Relaxed structures: I4/mmm OsAl2(001) on Fm-3m BaS(100)

2 cells of OsAl2(001) on 1 of BaS(100), with [110] along [011]; the film is strained by +1.4% and +1.4% in the plane and −0.8% along its normal. The learned potential PET-MAD placed the film on the substrate, for up to three pairs of terminations. DFT then relaxed up to 6 Å on each side of the interface, with the rest of the substrate held and the rest of the film rigid, and the same atoms of each slab alone.

The interface (24 Al, 6 Ba, 12 Os and 6 S atoms), relaxed in r2SCAN+rVV10:
48
Lattice="4.517 0 0 0 4.517 0 0 0 56" pbc="T T F"
S 0.002 0.002 7.144
Ba 2.262 2.259 7.138
Ba 0.004 0.004 10.278
S 2.26 2.264 10.27
S 0 0 13.486
Ba 2.259 2.259 13.486
Ba 0 0 16.68
S 2.259 2.259 16.68
Ba 2.245 2.272 19.843
S 0.022 4.507 19.858
Ba 4.333 0.137 22.928
S 2.146 2.347 23.209
Al 2.294 2.24 25.692
Al 0.103 4.45 26.005
Os 0.074 2.202 27.229
Os 2.347 4.471 27.229
Al 2.332 2.213 28.479
Al 0.083 4.465 28.548
Al 0.075 2.209 29.949
Al 2.338 4.471 29.949
Os 2.335 2.211 31.287
Os 0.077 4.469 31.287
Al 0.076 2.21 32.618
Al 2.335 4.468 32.618
Al 2.335 2.211 34.063
Al 0.076 4.469 34.063
Os 0.077 2.211 35.396
Os 2.335 4.469 35.396
Al 2.335 2.21 36.727
Al 0.076 4.468 36.727
Al 0.076 2.211 38.171
Al 2.335 4.469 38.171
Os 2.335 2.211 39.504
Os 0.077 4.469 39.504
Al 0.076 2.21 40.835
Al 2.335 4.468 40.835
Al 2.335 2.211 42.279
Al 0.076 4.469 42.279
Os 0.077 2.211 43.612
Os 2.335 4.469 43.612
Al 2.334 2.21 44.911
Al 0.076 4.468 44.911
Al 0.076 2.21 46.358
Al 2.335 4.469 46.358
Os 2.335 2.208 47.679
Os 0.076 4.467 47.679
Al 0.076 2.209 48.961
Al 2.335 4.468 48.961

The strained slab of I4/mmm OsAl2(001) alone (24 Al and 12 Os atoms), relaxed in r2SCAN+rVV10:
36
Lattice="4.517 0 0 0 4.517 0 0 0 38.4" pbc="T T F"
Al 2.293 2.248 7.641
Al 0.035 4.506 7.64
Os 0.035 2.248 8.976
Os 2.293 4.506 8.976
Al 2.293 2.247 10.277
Al 0.035 4.506 10.277
Al 0.035 2.247 11.711
Al 2.293 4.505 11.711
Os 2.294 2.247 13.038
Os 0.035 4.505 13.038
Al 0.035 2.246 14.369
Al 2.293 4.504 14.369
Al 2.293 2.246 15.813
Al 0.034 4.505 15.813
Os 0.035 2.247 17.146
Os 2.294 4.505 17.146
Al 2.293 2.246 18.477
Al 0.035 4.504 18.477
Al 0.034 2.246 19.922
Al 2.293 4.505 19.922
Os 2.294 2.247 21.254
Os 0.035 4.505 21.254
Al 0.035 2.246 22.585
Al 2.293 4.504 22.585
Al 2.293 2.246 24.03
Al 0.034 4.505 24.03
Os 0.035 2.247 25.363
Os 2.294 4.505 25.363
Al 2.293 2.246 26.661
Al 0.034 4.504 26.661
Al 0.035 2.246 28.108
Al 2.293 4.505 28.108
Os 2.293 2.244 29.429
Os 0.034 4.503 29.429
Al 0.034 2.245 30.712
Al 2.293 4.504 30.712
